Relaxed surfaces of TaTi2N2HfAu2 (P21/m)

Miller indices refer to the conventional cell with roughly a = 5.4 Å, b = 3.1 Å, c = 14.1 Å, beta = 90.1°. A slab's termination, or an adsorbate's site, needn't be the most stable one. Unless it was free, the lattice is the bulk crystal's, which may come from another functional.

A (001) slab (4 Au, 2 Hf, 4 N, 2 Ta and 4 Ti atoms), relaxed in r2SCAN:
16
Lattice="3.1024 0 0 0 5.3463 0 0 0 26.6616" pbc="T T F"
Au 0.776 4.917 7.495
Au 2.327 2.333 7.656
Hf 2.327 0.426 9.648
Ti 0.776 3.156 9.798
N 0.776 1.354 10.927
N 2.327 4.015 10.953
Ta 2.327 2.25 12.144
Ti 0.776 4.91 12.105
Ta 0.776 3.096 14.518
Ti 2.327 0.436 14.557
N 0.776 1.332 15.709
N 2.327 3.992 15.734
Ti 2.327 2.19 16.863
Hf 0.776 4.92 17.014
Au 0.776 3.013 19.005
Au 2.327 0.43 19.166
